Relaxed structures: amorphous Ge10Se66Te24

A learned potential made each cell by melting and quenching, and DFT then relaxed it at 0 K.

A cell of the glass, with its volume free (Ge10Se66Te24), relaxed in r2SCAN+rVV10:
100
Lattice="14.7864 0 0 0 14.7864 0 0 0 14.7864" pbc="T T T"
Ge 14.362 7.183 0.082
Se 12.714 8.88 0.231
Se 0.066 12.167 0.575
Se 3.716 12.045 0.677
Te 9.293 0.991 0.823
Se 9.55 5.439 0.763
Te 9.474 8.515 1.707
Se 0.306 3.035 1.827
Te 12.512 14.633 1.816
Se 5.938 9.211 2.031
Te 7.671 6.371 2.23
Se 0.417 7.294 2.286
Ge 13.67 9.119 2.421
Se 3.717 1.923 2.477
Se 6.944 3.487 2.544
Se 3.698 5.899 2.541
Se 12.999 2.306 2.562
Te 3.843 10.394 2.677
Te 8.299 10.777 2.731
Se 14.756 11.248 2.719
Se 10.942 11.563 3.062
Ge 4.777 3.902 3.323
Se 1.63 1.93 3.508
Te 11.163 5.149 4.184
Se 9.022 14.469 4.227
Se 12.261 8.867 4.343
Se 2.596 13.346 4.306
Se 4.874 12.447 4.473
Ge 3.444 6.867 4.728
Te 10.641 1.545 4.942
Se 12.766 14.7 4.922
Se 1.671 8.47 4.98
Se 12.918 6.709 5.091
Ge 10.193 12.528 5.068
Se 5.599 7.873 5.195
Te 7.988 2.988 5.486
Se 4.912 4.033 5.715
Se 5.883 14.553 5.717
Te 8.968 5.567 5.918
Se 1.24 12.621 5.942
Se 8.586 11.12 6.112
Se 3.904 0.798 6.189
Se 2.849 5.098 6.167
Se 11.867 13.246 6.585
Se 14.436 1.352 7.164
Se 1.982 8.646 7.319
Te 3.788 11.19 7.404
Se 5.701 7.539 7.539
Se 13.384 10.275 7.606
Se 13.047 3.119 7.71
Te 10.067 8.246 7.691
Se 8.774 2.377 7.981
Se 0.617 6.911 8.247
Te 2.766 14.502 8.228
Te 6.045 9.944 8.4
Te 9.48 11.629 8.518
Se 1.57 1.923 8.598
Se 11.803 6.623 8.585
Se 8.535 13.999 8.704
Se 5.214 3.084 8.784
Ge 13.535 8.237 8.852
Se 6.196 13.777 9.04
Te 7.52 4.162 9.222
Se 11.706 2.529 9.582
Se 8.433 7.832 9.637
Se 2.822 10.654 9.809
Ge 13.818 11.224 9.756
Se 1.151 12.205 10.304
Se 12.735 13.253 10.393
Se 3.066 5.83 10.455
Se 0.019 4.412 10.715
Te 3.925 3.449 10.903
Se 13.48 9.256 11.046
Se 4.846 7.202 11.194
Se 10.636 12.593 11.261
Te 13.531 2.27 11.404
Ge 6.249 13.923 11.437
Te 9.894 8.939 11.5
Se 2.589 0.381 11.776
Se 9.832 5.113 11.787
Se 7.325 1.219 11.853
Se 7.282 11.889 12
Se 11.308 6.824 12.357
Se 4.135 13.524 12.491
Ge 0.625 5.084 12.904
Te 7.554 8.289 12.981
Se 1.194 7.371 13.131
Se 11.16 11.319 13.168
Ge 8.306 5.811 13.533
Se 4.901 6.8 13.513
Te 11.047 2.083 13.614
Se 6.165 4.748 13.677
Te 1.483 1.514 13.827
Se 2.465 3.885 13.876
Se 12.64 0.122 14.029
Te 6.946 1.759 14.31
Se 13.478 5.019 14.322
Se 1.901 11.108 14.331
Te 7.591 11.934 14.636
Se 9.838 13.052 14.551

A cell of the glass, with its volume free (Ge10Se66Te24), relaxed in r2SCAN+rVV10:
100
Lattice="14.7914 0 0 0 14.7914 0 0 0 14.7914" pbc="T T T"
Se 1.559 11.348 0.413
Se 10.192 7.928 0.554
Se 13.744 14.293 0.669
Se 13.776 8.579 1.018
Se 12.546 10.548 0.955
Se 5.171 2.274 1.185
Se 4.874 4.616 1.443
Ge 14.312 12.13 1.363
Se 8.134 8.551 1.535
Se 4.204 14.007 1.534
Ge 7.556 2.171 1.578
Se 1.373 2.413 1.644
Te 8.659 10.946 2.22
Se 11.018 1.693 2.392
Se 7.945 14.755 2.499
Te 2.111 0.144 2.654
Se 8.216 3.956 3.041
Se 12.882 5.089 3.003
Te 2.186 4.279 3.08
Te 11.77 14.194 3.2
Ge 6.041 4.669 3.565
Te 5.755 14.15 3.595
Se 14.643 12.396 3.74
Ge 12.166 3.051 3.989
Se 6.073 7.014 4.042
Se 3.482 11.433 4.036
Se 1.291 10.549 4.193
Te 10.877 6.074 4.402
Se 14.07 1.735 4.608
Se 13.309 9.021 4.61
Se 4.785 3.182 4.966
Se 0.358 3.781 5.185
Se 10.127 13.697 5.198
Se 4.124 7.092 5.298
Se 11.72 10.623 5.276
Se 6.651 11.151 5.447
Se 8.95 7.953 5.74
Se 11.054 3.958 5.909
Se 7.953 1.415 6.304
Te 4.289 11.672 6.553
Ge 6.288 3.013 6.807
Ge 14.085 8.669 6.832
Ge 10.64 9.131 6.838
Se 1.005 7.081 6.869
Te 1.05 12.404 6.955
Te 2.063 2.993 7.064
Se 7.225 5.136 7.142
Te 11.533 13.675 7.3
Te 7.241 9.506 7.352
Se 4.61 14.728 7.571
Te 5.029 6.419 7.717
Se 12.223 7.829 8.039
Se 11.286 1.308 8.052
Te 2.727 8.581 8.227
Se 14.365 10.647 8.156
Se 9.383 10.41 8.418
Ge 8.921 1.192 8.488
Te 14.644 2.215 8.535
Se 4.864 2.204 8.556
Se 13.454 4.475 8.823
Se 6.069 11.31 9.119
Te 1.165 13.96 9.225
Se 8.427 13.806 9.338
Se 10.121 4.197 9.481
Se 3.757 13.88 9.55
Se 9.36 6.365 9.831
Se 4.78 9.592 10.106
Se 8.354 2.723 10.216
Se 1.709 5.465 10.663
Te 1.824 7.984 10.835
Se 6.703 14.57 10.822
Se 5.14 5.894 10.907
Se 14.234 4.924 11.025
Se 10.84 7.027 11.592
Se 3.176 10.944 11.595
Te 13.687 10.182 11.671
Se 11.172 10.425 11.745
Se 10.707 12.71 11.72
Te 1.299 1.752 12.215
Te 5.173 3.675 12.152
Se 6.398 12.718 12.223
Se 7.62 8.964 12.252
Se 11.944 1.733 12.479
Se 11.356 4.002 12.528
Ge 6.115 7.173 12.726
Se 2.757 14.511 12.922
Te 1.106 12.505 12.994
Ge 9.157 7.428 13.256
Se 12.492 13.554 13.265
Te 13.98 7.629 13.351
Te 2.814 3.564 13.55
Se 4.41 10.462 13.579
Se 7.64 5.659 13.735
Te 10.223 0.318 13.782
Te 4.132 8.051 14.243
Se 8.819 2.563 14.419
Se 7.125 13.329 14.363
Se 14.27 5.218 14.491
Se 12.014 4.598 14.739
Se 9.086 11.997 14.779

A cell of the glass, with its volume free (Ge10Se66Te24), relaxed in r2SCAN+rVV10:
100
Lattice="14.6967 0 0 0 14.6967 0 0 0 14.6967" pbc="T T T"
Se 5.321 1.276 0.103
Se 9.488 8.268 0.261
Se 0.485 0.955 0.412
Se 6.003 8.923 0.465
Se 10.833 11.908 0.924
Se 2.371 9.765 0.966
Ge 3.764 14.366 0.968
Ge 3.959 7.923 1.198
Se 5.004 12.356 1.234
Se 7.559 5.169 1.394
Ge 7.586 7.528 1.532
Se 12.756 8.794 1.752
Ge 10.568 9.723 1.799
Se 0.853 6.577 1.855
Te 9.901 2.748 2.145
Se 10.368 0.238 2.21
Ge 0.697 0.368 2.71
Te 11.76 6.632 2.807
Te 13.757 4.491 2.89
Se 3.073 0.581 3.039
Se 14.599 12.829 3.044
Te 8.061 14.149 3.152
Se 4.657 7.214 3.349
Se 9.009 10.127 3.544
Se 5.64 3.202 3.639
Se 8.109 7.964 3.839
Te 0.826 8.138 3.802
Se 11.395 3.714 3.955
Se 14.465 1.922 4.127
Se 3.582 11.381 4.115
Te 7.609 4.819 4.166
Se 3.342 5.395 4.355
Se 12.577 10.296 4.819
Te 12.76 13.294 4.781
Te 4.818 13.479 5.066
Se 8.445 0.136 5.525
Te 12.865 7.625 5.453
Se 5.065 2.271 5.675
Se 1.947 6.727 5.698
Se 2.77 10.371 6.008
Te 2.266 3.118 6.144
Se 6.529 10.153 6.083
Se 10.379 7.459 6.449
Se 4.522 8.715 6.382
Se 9.719 13.008 6.47
Se 6.655 5.598 6.567
Se 14.285 3.37 6.79
Se 14.064 12.907 6.945
Se 10.751 3.005 6.969
Se 5.927 12.153 7.045
Ge 13.208 10.66 7.084
Te 7.3 3.388 7.539
Se 14.481 8.739 7.566
Se 11.889 1.141 7.83
Se 3.057 4.458 8.248
Se 13.976 5.031 8.425
Ge 10.607 8.572 8.527
Se 11.368 10.834 8.574
Se 5.194 0.296 8.691
Se 9.545 4.077 8.726
Se 4.467 8.085 8.72
Te 9.931 14.256 8.666
Se 2.199 12.518 8.792
Se 0.732 1.637 9.144
Se 8.289 8.709 9.11
Ge 1.071 3.99 9.546
Se 7.947 12.334 9.89
Se 11.783 7.159 10.041
Ge 3.432 14.073 10.025
Te 4.648 10.065 10.305
Ge 6.555 14.042 10.479
Se 7.411 5.705 10.584
Te 13.908 8.4 10.562
Te 11.516 2.423 10.865
Te 0.914 11.794 10.927
Se 12.972 13.649 10.959
Se 1.901 0.906 11.121
Te 4.23 2.676 11.297
Se 7.514 1.344 11.432
Te 8.539 9.377 11.534
Se 2.51 9.714 11.574
Se 1.362 4.994 11.719
Se 4.725 13.249 11.845
Se 13.304 1.006 12.105
Te 8.928 6.729 12.374
Te 6.204 4.432 12.473
Se 4.713 6.563 12.556
Te 9.479 0.384 12.717
Se 12.137 12.338 12.714
Se 13.295 8.591 13.121
Te 10.65 3.529 13.242
Se 12.342 5.538 13.405
Te 14.483 4.169 13.529
Te 14.118 10.933 13.663
Se 3.826 2.833 13.825
Se 3.185 6.292 14.3
Se 3.723 11.117 14.309
Se 8.825 11.663 14.304
Se 7.813 13.725 14.266
Se 1.804 13.822 14.398

A cell of the glass, with its volume free (Ge10Se66Te24), relaxed in r2SCAN+rVV10:
100
Lattice="14.6482 0 0 0 14.6482 0 0 0 14.6482" pbc="T T T"
Se 11.833 0.462 0.008
Se 10.383 9.48 0.145
Se 0.27 12.851 0.101
Se 12.968 11.517 0.24
Se 6.639 14.441 0.681
Se 4.811 5.208 0.887
Te 4.989 7.736 1.006
Te 9.354 2.365 1.276
Se 0.888 6.366 1.417
Ge 11.84 13.219 1.574
Se 14.45 2.171 1.696
Se 2.104 2.648 1.85
Se 9.478 12.777 1.915
Se 1.846 10.789 2.05
Se 7.222 3.432 2.231
Se 11.204 4.825 2.179
Se 12.251 6.981 2.184
Ge 9.622 10.425 2.192
Se 14.52 9.851 2.758
Ge 1.948 4.784 2.912
Te 5.775 0.328 3.026
Se 7.555 9.616 3.008
Se 2.175 14.448 3.36
Se 12.834 13.68 3.581
Se 4.155 5.307 3.68
Te 8.272 7.231 3.804
Se 2.625 12.2 3.817
Ge 10.841 7.744 3.899
Se 11.244 10.072 3.898
Se 6.097 12.617 4.038
Ge 14.13 2.369 4.058
Te 7.724 2.334 4.536
Te 0.723 8.015 4.486
Ge 11.128 4.481 4.567
Se 0.358 4.504 4.677
Te 3.316 8.88 4.685
Se 10.224 13.397 4.95
Se 0.757 0.596 5.158
Se 12.041 2.36 5.162
Se 8.966 4.411 5.547
Se 11.788 6.487 5.736
Se 4.207 6.3 5.973
Te 7.769 12.707 5.957
Se 4.132 0.307 6.097
Te 2.788 2.503 6.194
Te 14.035 12.002 6.405
Te 5.176 4.002 6.913
Se 10.891 14.462 6.927
Se 12.853 9.877 6.995
Te 3.601 10.24 7.066
Se 8.478 7.211 7.512
Se 10.543 10.545 7.478
Te 7.903 0.765 7.628
Se 1.308 5.666 7.685
Se 7.133 9.044 7.934
Se 13.846 4.674 8.165
Te 5.249 0.378 8.367
Se 0.856 12.286 8.517
Te 4.807 8.049 8.595
Se 13.602 1.105 8.738
Te 10.681 12.598 8.836
Se 7.839 2.906 9.256
Se 4.488 4.177 9.4
Se 9.337 6.393 9.588
Te 11.694 7.377 9.645
Se 2.052 6.577 9.725
Te 0.543 8.704 9.721
Se 10.106 3.1 9.83
Te 4.134 12.135 9.886
Te 0.057 3.076 10.025
Se 6.025 5.796 10.028
Ge 14.515 13.872 9.967
Se 6.54 12.997 10.428
Se 10.75 0.913 10.512
Se 1.77 14.599 11.235
Se 8.407 9.682 11.359
Se 13.204 4.734 11.496
Se 12.885 13.019 11.472
Se 11.53 8.91 11.705
Se 8.774 0.582 11.875
Se 4.108 8.408 11.963
Se 4.991 1.385 12.101
Te 3.285 10.887 12.12
Se 0.391 9.268 12.16
Ge 7.531 11.743 12.195
Se 3.646 3.34 12.469
Se 0.478 1.43 12.63
Te 5.388 5.149 12.893
Se 13.236 7.959 12.993
Se 9.25 13.256 13.014
Te 9.396 3.525 13.387
Ge 13.644 14.281 13.354
Se 13.601 4.138 13.703
Se 9.973 5.971 13.689
Ge 8.272 9.161 13.68
Te 4.531 14.312 13.89
Se 1.059 5.319 13.985
Se 3.048 8.176 14.068
Se 7.749 6.904 14.239
Se 6.657 10.806 14.261

A cell of the glass, with its volume free (Ge10Se66Te24), relaxed in r2SCAN+rVV10:
100
Lattice="14.7203 0 0 0 14.7203 0 0 0 14.7203" pbc="T T T"
Se 10.469 6.355 0.025
Te 13.965 9.859 0.126
Se 1.975 1.699 0.195
Se 2.484 12.237 0.45
Se 6.315 3.568 0.738
Se 13.637 7.364 0.673
Te 5.015 12.201 0.684
Se 8.229 14.007 0.791
Te 10.793 0.545 1.082
Se 8.294 2.519 1.501
Se 5.086 9.748 1.67
Ge 3.311 6.781 1.935
Se 10.477 7.754 1.91
Te 13.256 1.818 2.028
Se 1.697 5.026 2.036
Te 8.032 8.731 1.971
Se 9.353 4.546 2.295
Te 10.936 11.206 2.256
Se 13.524 10.968 2.364
Ge 0.327 6.918 2.492
Te 1.479 0.698 2.552
Se 1.965 8.606 2.741
Te 4.829 3.769 2.76
Se 4.152 0.522 2.932
Se 10.811 13.603 3.115
Se 5.141 6.223 3.34
Te 5.027 13.086 3.886
Se 10.69 3.877 4.074
Se 13.697 6.066 4.261
Te 8.459 0.848 4.634
Se 7.765 8.516 4.555
Se 1.66 11.284 4.772
Se 12.335 7.902 4.936
Se 13.67 13.86 5.115
Se 8.152 10.733 5.201
Te 1.455 13.791 5.442
Se 7.194 2.815 5.49
Te 10.681 10.752 5.5
Se 13.836 9.485 5.691
Se 4.635 9.274 5.837
Te 9.031 4.695 5.908
Se 3.143 2.542 6.036
Se 1.973 6.423 5.967
Se 5.599 14.041 6.303
Se 2.697 10.387 6.675
Se 14.148 3.96 6.843
Se 9.154 14.486 6.838
Ge 1.8 4.29 7.027
Se 5.662 5.623 7.048
Ge 3.946 7.259 6.971
Se 11.21 0.866 7.304
Se 12.645 13.705 7.274
Se 8.837 7.629 7.94
Se 10.109 4.108 8.004
Se 14.651 9.159 8.1
Se 14.048 2.023 8.152
Se 10.693 10.681 8.178
Ge 3.705 2.171 8.324
Se 14.643 11.479 8.375
Te 4.522 13.135 8.413
Te 8.257 10.141 8.632
Se 5.997 1.989 8.873
Ge 6.874 6.611 8.851
Se 2.67 0.086 9.02
Se 3.357 7.768 9.196
Se 2.601 4.057 9.265
Se 12.676 6.435 9.742
Te 8.04 13.221 9.904
Se 5.591 8.318 9.951
Se 10.639 13.106 10.183
Ge 13.563 2.884 10.359
Se 7.618 4.928 10.402
Se 14.293 5.091 10.804
Te 13.69 8.692 10.849
Te 1.143 11.098 10.843
Se 11.265 2.533 10.908
Te 10.119 7.617 10.98
Ge 5.587 1.806 11.223
Se 8.053 9.261 11.35
Se 0.481 13.486 11.597
Se 0.388 1.816 11.79
Se 4.083 0.03 11.87
Se 7.806 1.631 12.143
Te 4.294 3.794 12.223
Se 0.774 7.691 12.157
Se 7.417 12.399 12.204
Se 6.327 5.4 12.287
Se 10.959 14.17 12.254
Se 4.526 10.152 12.51
Se 11.179 8.119 13.214
Se 11.821 12.223 13.309
Te 11.355 3.044 13.408
Ge 7.263 14.449 13.454
Te 2.197 10.122 13.58
Se 7.621 8.273 13.761
Te 14.11 13.149 13.884
Se 4.964 0.193 14.096
Ge 5.366 8.713 14.226
Te 14.31 2.696 14.265
Se 3.901 6.81 14.333

A cell of the glass, with its volume free (Ge10Se66Te24), relaxed in r2SCAN+rVV10:
100
Lattice="14.7817 0 0 0 14.7817 0 0 0 14.7817" pbc="T T T"
Se 3.698 0.39 0.333
Te 5.119 7.185 0.44
Se 1.966 4.848 0.821
Se 13.317 6.27 0.774
Ge 11.188 7.327 0.94
Se 10.955 9.697 1.031
Se 7.051 11.517 1.217
Se 4.316 4.966 1.303
Te 0.844 1.911 1.522
Se 1.044 10.985 1.525
Te 4.448 11.36 1.496
Se 9.722 2.971 1.619
Se 4.004 13.734 2.21
Se 7.238 5.393 2.256
Se 14.751 14.433 2.422
Se 11.605 12.565 2.49
Te 12.263 0.279 2.617
Se 7.72 13.055 2.822
Ge 12.812 5.763 3.062
Se 1.413 9.266 3.089
Se 10.638 6.748 3.162
Se 8.174 3.387 3.301
Se 12.645 3.476 3.631
Te 0.409 2.968 4.04
Te 6.351 6.587 4.305
Se 7.897 9.537 4.356
Te 14.146 9.074 4.649
Se 11.2 11.824 4.631
Te 9.276 0.47 4.722
Se 14.388 6.51 4.663
Te 4.591 4.344 4.859
Te 2.3 11.816 4.982
Te 8.565 12.007 5.03
Te 3.159 1.466 5.077
Se 14.614 12.002 5.594
Se 12.882 0.6 6.113
Se 7.239 1.167 6.112
Te 4.431 9.657 6.379
Se 10.826 1.599 6.526
Se 8.998 4.811 6.567
Ge 8.255 8.643 6.551
Te 3.879 13.458 6.663
Se 9.914 6.954 6.789
Ge 1.781 1.581 7.235
Se 0.072 3.277 7.19
Se 5.45 4.089 7.218
Se 9.882 10.264 7.35
Se 1.578 5.139 7.527
Se 6.207 8.15 7.634
Te 1.408 8.815 7.578
Se 7.098 14.304 7.824
Se 1.068 14.177 7.889
Se 4.41 11.401 8.256
Te 13.266 11.534 8.276
Te 13.413 8.432 8.356
Te 13.362 14.543 8.532
Ge 3.525 4.186 8.622
Se 11.311 3.65 8.937
Te 8.726 3.86 8.94
Se 2.833 2.038 9.294
Se 8.863 14.62 9.3
Se 2.587 7.771 9.586
Ge 9.719 10.404 9.736
Se 5.811 1.716 10.264
Te 14.6 5.174 10.446
Se 11.643 11.555 10.439
Se 4.426 5.345 10.513
Se 7.822 11.674 10.46
Se 9.598 8.147 10.554
Se 3.906 13.488 10.743
Ge 11.99 2.654 10.966
Se 14.335 2.659 10.985
Te 14.036 8.416 11.055
Se 6.458 9.863 11.059
Te 8.214 1.504 11.247
Se 1.876 12.367 11.185
Se 11.263 0.389 11.281
Se 0.488 14.23 11.533
Te 3.219 9.206 11.633
Ge 4.887 3.36 11.754
Se 12.848 6.374 11.967
Se 5.301 12.937 12.548
Se 2.809 2.575 12.728
Se 11.17 3.768 12.897
Ge 9.33 8.643 12.859
Se 6.332 6.344 13.021
Se 1.835 4.65 13.248
Se 6.57 4.057 13.317
Se 7.085 9.523 13.305
Se 1.698 8.278 13.499
Se 11.042 10.18 13.504
Ge 11.449 0.231 13.68
Se 5.632 0.099 13.816
Se 0.16 14.173 13.885
Se 12.857 13.113 14.038
Se 9.571 6.639 14.108
Te 14.686 9.906 14.29
Se 12.325 2.349 14.401
Se 9.412 14.368 14.723
Se 8.488 1.739 14.765
